Relaxed structures: Pm-3m RuAl(100) on Pm-3m BaSnO3(100)

2 cells of RuAl(100) on 1 of BaSnO3(100), with [01-1] along [010]; the film is strained by −2.1% and −2.1% in the plane and +2.3% along its normal. The learned potential PET-MAD placed the film on the substrate, for up to three pairs of terminations. DFT then relaxed up to 6 Å on each side of the interface, with the rest of the substrate held and the rest of the film rigid, and the same atoms of each slab alone.

The interface (8 Al, 5 Ba, 15 O, 8 Ru and 5 Sn atoms), relaxed in r2SCAN+rVV10:
41
Lattice="4.1233 0 0 0 4.1233 0 0 0 44.8" pbc="T T F"
O 2.059 2.06 6.962
Ba 0.001 4.122 7.086
O 0 2.06 9.022
Sn 2.061 2.059 9.001
O 2.062 4.122 9.022
O 2.061 2.062 11.071
Ba 4.121 4.12 11.1
O 2.062 0 13.134
O 0 2.062 13.134
Sn 2.062 2.062 13.134
Ba 0 0 15.196
O 2.062 2.062 15.196
O 2.062 0 17.258
O 0 2.062 17.258
Sn 2.062 2.062 17.258
Ba 0 0 19.319
O 2.062 2.062 19.319
O 2.063 0.001 21.438
O 0.001 2.063 21.438
Sn 2.062 2.062 21.381
Ba 0.002 0.002 23.437
O 2.063 2.063 23.485
Sn 2.064 2.064 25.517
O 2.065 0.002 25.616
O 0.003 2.064 25.616
Al 2.065 0.003 27.522
Al 0.003 2.065 27.522
Ru 2.065 2.064 28.786
Ru 0.003 0.003 28.928
Al 2.065 0.003 30.4
Al 0.004 2.065 30.4
Ru 0.004 0.003 31.949
Ru 2.065 2.065 31.948
Al 2.065 0.003 33.462
Al 0.004 2.065 33.462
Ru 0.005 0.003 34.974
Ru 2.067 2.064 34.974
Al 2.067 0.002 36.474
Al 0.006 2.064 36.474
Ru 0.006 0.003 37.921
Ru 2.068 2.064 37.921

The strained slab of Pm-3m RuAl(100) alone (8 Al and 8 Ru atoms), relaxed in r2SCAN+rVV10:
16
Lattice="4.1233 0 0 0 4.1233 0 0 0 24" pbc="T T F"
Al 2.067 0.005 6.843
Al 0.006 2.067 6.843
Ru 0.006 0.005 8.1
Ru 2.067 2.067 8.1
Al 2.067 0.005 9.674
Al 0.006 2.067 9.674
Ru 0.006 0.005 11.196
Ru 2.067 2.067 11.196
Al 2.067 0.006 12.702
Al 0.006 2.067 12.702
Ru 0.007 0.005 14.214
Ru 2.069 2.067 14.214
Al 2.069 0.005 15.714
Al 0.007 2.066 15.714
Ru 0.008 0.005 17.161
Ru 2.07 2.067 17.161

The interface (8 Al, 5 Ba, 15 O, 8 Ru and 5 Sn atoms), relaxed in r2SCAN+rVV10:
41
Lattice="4.1233 0 0 0 4.1233 0 0 0 44.8" pbc="T T F"
O 2.059 2.06 6.925
Ba 0.001 4.122 7.049
O 0 2.06 8.986
Sn 2.061 2.059 8.964
O 2.062 4.122 8.986
O 2.061 2.062 11.035
Ba 4.121 4.12 11.064
O 2.062 0 13.098
O 0 2.062 13.098
Sn 2.062 2.062 13.098
Ba 0 0 15.16
O 2.062 2.062 15.16
O 2.062 0 17.221
O 0 2.062 17.221
Sn 2.062 2.062 17.221
Ba 0 0 19.283
O 2.062 2.062 19.283
Sn 2.061 2.061 21.342
O 4.123 2.061 21.335
O 2.061 4.122 21.335
O 2.06 2.059 23.407
Ba 4.123 4.122 23.381
O 4.121 2.063 25.305
O 2.062 4.119 25.305
Sn 2.061 2.06 25.476
Ru 2.071 0.02 27.496
Ru 0.011 2.079 27.496
Al 0.009 0.018 29.013
Al 2.071 2.079 29.057
Ru 2.071 0.017 30.522
Ru 0.009 2.079 30.522
Al 0.009 0.017 32.065
Al 2.07 2.078 32.067
Ru 2.07 0.017 33.587
Ru 0.009 2.078 33.587
Al 0.009 0.016 35.071
Al 2.07 2.078 35.071
Ru 2.07 0.014 36.624
Ru 0.008 2.076 36.624
Al 0.009 0.017 37.948
Al 2.071 2.079 37.948

The strained slab of Pm-3m RuAl(100) alone (8 Al and 8 Ru atoms), relaxed in r2SCAN+rVV10:
16
Lattice="4.1233 0 0 0 4.1233 0 0 0 24" pbc="T T F"
Ru 2.333 0.011 6.817
Ru 3.86 2.071 6.816
Al 0.124 0.01 8.314
Al 1.944 2.072 8.314
Ru 2.115 0.01 9.781
Ru 4.077 2.072 9.781
Al 0.028 0.01 11.311
Al 2.041 2.072 11.311
Ru 2.065 0.01 12.813
Ru 0.003 2.071 12.813
Al 0.003 0.009 14.297
Al 2.065 2.071 14.297
Ru 2.065 0.008 15.85
Ru 0.003 2.07 15.85
Al 0.004 0.011 17.174
Al 2.066 2.072 17.174
